Relaxed structures from a DFT study of MoBr4 adsorbed on Si-terminated Mo3Si(110)

They can include metastable forms and reference structures, such as a clean host or a free molecule. Learned potentials proposed many of the starting structures, and made any amorphous part.

A slab (Br4Mo49Si24), relaxed in rev-vdW-DF2 with the first 32 atoms held:
77
Lattice="11.9807 0 0 -3.9936 11.2955 0 0 0 22.5" pbc="T T F"
Si 5.99 0 6
Si 9.984 1.412 6
Si 1.997 2.824 6
Si 5.99 4.236 6
Si -1.997 5.648 6
Si 1.997 7.06 6
Si 5.99 8.472 6
Si -1.997 9.884 6
Mo 0.499 0.706 6.865
Mo 3.494 0.706 6.865
Mo -0.499 3.53 6.865
Mo 8.486 3.53 6.865
Mo 4.493 6.354 6.865
Mo 7.488 6.354 6.865
Mo 0.499 9.178 6.865
Mo 3.494 9.178 6.865
Mo 7.987 0.706 7.729
Mo 5.99 2.118 7.729
Mo 3.994 3.53 7.729
Mo 1.997 4.942 7.729
Mo 0 6.354 7.729
Mo -1.997 7.766 7.729
Mo 7.987 9.178 7.729
Mo 5.99 10.589 7.729
Mo 1.498 2.118 8.594
Mo 10.483 2.118 8.594
Mo 6.489 4.942 8.594
Mo 9.485 4.942 8.594
Mo 2.496 7.766 8.594
Mo 5.491 7.766 8.594
Mo -1.498 10.589 8.594
Mo 1.498 10.589 8.594
Si 0.005 0.019 9.446
Si 7.999 2.841 9.418
Si 0.001 4.225 9.436
Si 4.01 5.659 9.446
Si 7.977 7.057 9.436
Si 0.005 8.478 9.427
Si 3.991 1.412 9.462
Si 3.994 9.882 9.461
Mo 9.415 0.643 10.323
Mo 6.528 0.76 10.276
Mo 5.456 3.443 10.323
Mo 2.578 3.598 10.319
Mo 1.441 6.27 10.322
Mo -1.435 6.443 10.318
Mo -2.556 9.096 10.322
Mo 6.527 9.277 10.319
Mo 10.003 3.55 11.149
Mo 8 4.966 11.149
Mo 1.999 0.71 11.169
Mo 0.005 2.131 11.171
Mo 6.001 6.363 11.171
Mo 3.997 7.77 11.169
Mo 1.983 9.153 11.153
Mo -0.019 10.568 11.153
Mo 7.576 2.241 12.065
Mo 0.467 4.887 12.12
Mo 3.575 5.013 12.096
Mo 8.445 7.718 12.12
Mo -0.461 7.82 12.116
Mo 7.528 10.689 12.096
Mo 4.429 2.018 12.194
Mo 4.42 10.497 12.195
Si 6.002 0.017 12.635
Si 9.972 1.406 12.745
Si 2.054 2.907 12.689
Si 5.989 4.222 12.745
Si -1.95 5.714 12.694
Si 1.964 6.99 12.694
Si 6.049 8.553 12.689
Si -2.053 9.83 12.694
Mo 7.106 1.577 14.32
Br 4.534 1.509 14.869
Br 3.901 10.424 14.87
Br 9.595 2.008 15.171
Br 6.685 4.067 15.171

A slab (Br4Mo49Si24), relaxed in rev-vdW-DF2 with the first 32 atoms held:
77
Lattice="11.9807 0 0 -3.9936 11.2955 0 0 0 22.5" pbc="T T F"
Si 5.99 0 6
Si 9.984 1.412 6
Si 1.997 2.824 6
Si 5.99 4.236 6
Si -1.997 5.648 6
Si 1.997 7.06 6
Si 5.99 8.472 6
Si -1.997 9.884 6
Mo 0.499 0.706 6.865
Mo 3.494 0.706 6.865
Mo -0.499 3.53 6.865
Mo 8.486 3.53 6.865
Mo 4.493 6.354 6.865
Mo 7.488 6.354 6.865
Mo 0.499 9.178 6.865
Mo 3.494 9.178 6.865
Mo 7.987 0.706 7.729
Mo 5.99 2.118 7.729
Mo 3.994 3.53 7.729
Mo 1.997 4.942 7.729
Mo 0 6.354 7.729
Mo -1.997 7.766 7.729
Mo 7.987 9.178 7.729
Mo 5.99 10.589 7.729
Mo 1.498 2.118 8.594
Mo 10.483 2.118 8.594
Mo 6.489 4.942 8.594
Mo 9.485 4.942 8.594
Mo 2.496 7.766 8.594
Mo 5.491 7.766 8.594
Mo -1.498 10.589 8.594
Mo 1.498 10.589 8.594
Si 0.009 0.015 9.432
Si 3.977 1.405 9.438
Si 7.991 2.837 9.437
Si 7.983 7.046 9.437
Si 0.017 8.479 9.438
Si 3.985 9.869 9.432
Si -0.003 4.226 9.45
Si 3.996 5.657 9.45
Mo 9.426 0.62 10.32
Mo 6.557 0.785 10.312
Mo 5.416 3.463 10.295
Mo 2.524 3.63 10.336
Mo 1.469 6.254 10.336
Mo -1.423 6.42 10.295
Mo -2.563 9.098 10.312
Mo 6.549 9.263 10.321
Mo 9.975 3.519 11.145
Mo 5.999 6.364 11.146
Mo 1.994 0.696 11.162
Mo 0 2.114 11.167
Mo 7.987 4.942 11.163
Mo 3.994 7.77 11.167
Mo 2 9.188 11.161
Mo 0 10.59 11.156
Mo 4.459 2.039 12.051
Mo 7.537 2.172 12.117
Mo 8.437 7.712 12.117
Mo -0.465 7.844 12.051
Mo 4.454 10.53 12.108
Mo 7.527 10.649 12.108
Mo 0.462 4.793 12.252
Mo 3.533 5.09 12.252
Si 6.043 0.068 12.683
Si 9.944 1.355 12.698
Si 2.074 2.827 12.701
Si 5.968 4.133 12.659
Si -1.975 5.751 12.66
Si 1.921 7.058 12.7
Si 6.03 8.529 12.698
Si -2.05 9.815 12.683
Mo 1.997 4.943 14.445
Br -0.481 4.371 14.812
Br 4.476 5.511 14.811
Br 2.481 2.586 15.314
Br 1.514 7.3 15.314

A slab (Br4Mo49Si24), relaxed in rev-vdW-DF2 with the first 32 atoms held:
77
Lattice="11.9807 0 0 -3.9936 11.2955 0 0 0 22.5" pbc="T T F"
Si 5.99 0 6
Si 9.984 1.412 6
Si 1.997 2.824 6
Si 5.99 4.236 6
Si -1.997 5.648 6
Si 1.997 7.06 6
Si 5.99 8.472 6
Si -1.997 9.884 6
Mo 0.499 0.706 6.865
Mo 3.494 0.706 6.865
Mo -0.499 3.53 6.865
Mo 8.486 3.53 6.865
Mo 4.493 6.354 6.865
Mo 7.488 6.354 6.865
Mo 0.499 9.178 6.865
Mo 3.494 9.178 6.865
Mo 7.987 0.706 7.729
Mo 5.99 2.118 7.729
Mo 3.994 3.53 7.729
Mo 1.997 4.942 7.729
Mo 0 6.354 7.729
Mo -1.997 7.766 7.729
Mo 7.987 9.178 7.729
Mo 5.99 10.589 7.729
Mo 1.498 2.118 8.594
Mo 10.483 2.118 8.594
Mo 6.489 4.942 8.594
Mo 9.485 4.942 8.594
Mo 2.496 7.766 8.594
Mo 5.491 7.766 8.594
Mo -1.498 10.589 8.594
Mo 1.498 10.589 8.594
Si 0.009 0.01 9.44
Si 7.997 2.835 9.431
Si -0.008 4.234 9.441
Si 3.993 5.662 9.439
Si 7.975 7.048 9.435
Si 3.991 9.872 9.445
Si 3.993 1.393 9.455
Si 0.008 8.488 9.463
Mo 9.428 0.611 10.319
Mo 6.558 0.765 10.308
Mo 5.422 3.448 10.315
Mo 2.556 3.611 10.307
Mo 1.412 6.32 10.33
Mo -1.443 6.454 10.312
Mo -2.536 9.081 10.307
Mo 6.524 9.276 10.319
Mo 4.01 7.768 11.148
Mo 2.007 0.715 11.154
Mo -0.003 2.116 11.154
Mo 9.989 3.534 11.153
Mo 7.986 4.949 11.152
Mo 5.99 6.345 11.153
Mo 2.02 9.171 11.17
Mo -0.005 10.564 11.196
Mo 7.562 2.231 12.031
Mo 4.407 2.056 12.134
Mo 0.432 4.882 12.062
Mo 3.54 5.01 12.084
Mo 8.436 7.698 12.081
Mo 7.519 10.664 12.099
Mo 4.423 10.462 12.236
Mo -0.419 7.909 12.279
Si 6.048 0.193 12.674
Si 9.918 1.344 12.685
Si 2.019 2.91 12.684
Si 5.936 4.161 12.69
Si -1.95 5.724 12.679
Si 6.055 8.514 12.69
Si -2.109 9.859 12.665
Si 1.988 6.953 12.755
Mo 1.613 9.408 13.84
Br 4.478 0.382 14.886
Br -0.497 8.33 14.892
Br 3.909 10.292 14.859
Br 2.717 7.197 15.069

A slab (Br4Mo49Si24), relaxed in rev-vdW-DF2 with the first 32 atoms held:
77
Lattice="11.9807 0 0 -3.9936 11.2955 0 0 0 22.5" pbc="T T F"
Si 5.99 0 6
Si 9.984 1.412 6
Si 1.997 2.824 6
Si 5.99 4.236 6
Si -1.997 5.648 6
Si 1.997 7.06 6
Si 5.99 8.472 6
Si -1.997 9.884 6
Mo 0.499 0.706 6.865
Mo 3.494 0.706 6.865
Mo -0.499 3.53 6.865
Mo 8.486 3.53 6.865
Mo 4.493 6.354 6.865
Mo 7.488 6.354 6.865
Mo 0.499 9.178 6.865
Mo 3.494 9.178 6.865
Mo 7.987 0.706 7.729
Mo 5.99 2.118 7.729
Mo 3.994 3.53 7.729
Mo 1.997 4.942 7.729
Mo 0 6.354 7.729
Mo -1.997 7.766 7.729
Mo 7.987 9.178 7.729
Mo 5.99 10.589 7.729
Mo 1.498 2.118 8.594
Mo 10.483 2.118 8.594
Mo 6.489 4.942 8.594
Mo 9.485 4.942 8.594
Mo 2.496 7.766 8.594
Mo 5.491 7.766 8.594
Mo -1.498 10.589 8.594
Mo 1.498 10.589 8.594
Si -0.001 0.011 9.436
Si 3.981 1.395 9.418
Si -0.005 4.216 9.446
Si 7.982 7.053 9.427
Si 0.01 8.475 9.436
Si 3.977 9.872 9.446
Si 7.989 2.824 9.462
Si 3.993 5.65 9.462
Mo 9.403 0.638 10.319
Mo 6.525 0.793 10.323
Mo 5.453 3.476 10.276
Mo 2.566 3.593 10.323
Mo 1.46 6.254 10.319
Mo -1.437 6.436 10.322
Mo -2.559 9.089 10.318
Mo 6.546 9.262 10.322
Mo 1.977 0.686 11.149
Mo -0.013 10.565 11.149
Mo -0.005 2.105 11.17
Mo 9.981 3.526 11.169
Mo 8.005 4.964 11.153
Mo 6.004 6.379 11.152
Mo 3.99 7.762 11.169
Mo 1.986 9.169 11.171
Mo 4.405 1.995 12.066
Mo 0.459 4.843 12.096
Mo 8.448 7.711 12.116
Mo -0.458 7.814 12.12
Mo 4.412 10.518 12.096
Mo 7.52 10.645 12.12
Mo 7.551 2.218 12.195
Mo 3.568 5.035 12.194
Si 5.978 4.219 12.635
Si 5.992 0.014 12.746
Si 9.927 1.329 12.689
Si 2.009 2.831 12.745
Si -1.941 5.702 12.694
Si 1.937 6.978 12.689
Si 6.022 8.542 12.694
Si -2.044 9.818 12.694
Mo 4.874 2.659 14.32
Br 7.445 2.731 14.869
Br 4.083 5.107 14.87
Br 5.296 0.169 15.17
Br 2.386 2.228 15.174

A slab (Br4Mo49Si24, net moment 1 μB), relaxed in rev-vdW-DF2 with the first 32 atoms held:
77
Lattice="11.9807 0 0 -3.9936 11.2955 0 0 0 22.5" pbc="T T F"
Si 5.99 0 6
Si 9.984 1.412 6
Si 1.997 2.824 6
Si 5.99 4.236 6
Si -1.997 5.648 6
Si 1.997 7.06 6
Si 5.99 8.472 6
Si -1.997 9.884 6
Mo 0.499 0.706 6.865
Mo 3.494 0.706 6.865
Mo -0.499 3.53 6.865
Mo 8.486 3.53 6.865
Mo 4.493 6.354 6.865
Mo 7.488 6.354 6.865
Mo 0.499 9.178 6.865
Mo 3.494 9.178 6.865
Mo 7.987 0.706 7.729
Mo 5.99 2.118 7.729
Mo 3.994 3.53 7.729
Mo 1.997 4.942 7.729
Mo 0 6.354 7.729
Mo -1.997 7.766 7.729
Mo 7.987 9.178 7.729
Mo 5.99 10.589 7.729
Mo 1.498 2.118 8.594
Mo 10.483 2.118 8.594
Mo 6.489 4.942 8.594
Mo 9.485 4.942 8.594
Mo 2.496 7.766 8.594
Mo 5.491 7.766 8.594
Mo -1.498 10.589 8.594
Mo 1.498 10.589 8.594
Si 0.011 0.004 9.429
Si 3.974 1.401 9.439
Si 7.987 2.836 9.429
Si 7.984 7.038 9.439
Si 3.996 9.887 9.409
Si -0.004 4.231 9.461
Si 3.989 5.657 9.455
Si 0.01 8.47 9.455
Mo 9.424 0.62 10.315
Mo 6.546 0.798 10.313
Mo 5.396 3.464 10.313
Mo 2.526 3.644 10.333
Mo -1.4 6.42 10.333
Mo -2.527 9.066 10.313
Mo 6.557 9.261 10.313
Mo 1.441 6.274 10.352
Mo 1.984 0.686 11.147
Mo -0.016 2.096 11.147
Mo 9.969 3.507 11.147
Mo 7.973 4.923 11.147
Mo 4.04 7.801 11.105
Mo 2.014 9.233 11.105
Mo 5.98 6.344 11.171
Mo -0.006 10.577 11.171
Mo 4.43 2.034 12.079
Mo 7.524 2.175 12.111
Mo 8.428 7.678 12.079
Mo 4.446 10.523 12.101
Mo 7.53 10.642 12.111
Mo 0.414 4.821 12.245
Mo 3.531 5.026 12.3
Mo -0.431 7.828 12.3
Si 2.033 2.823 12.648
Si 9.971 5.681 12.648
Si 2.089 7.19 12.589
Si 6.031 0.061 12.692
Si 9.936 1.344 12.692
Si 5.947 4.156 12.675
Si 6.034 8.53 12.692
Si -2.058 9.816 12.675
Mo 1.463 6.305 14.629
Br -0.008 4.224 14.873
Br 3.53 4.873 14.996
Br -0.577 7.776 14.996
Br 2.838 8.25 15.448
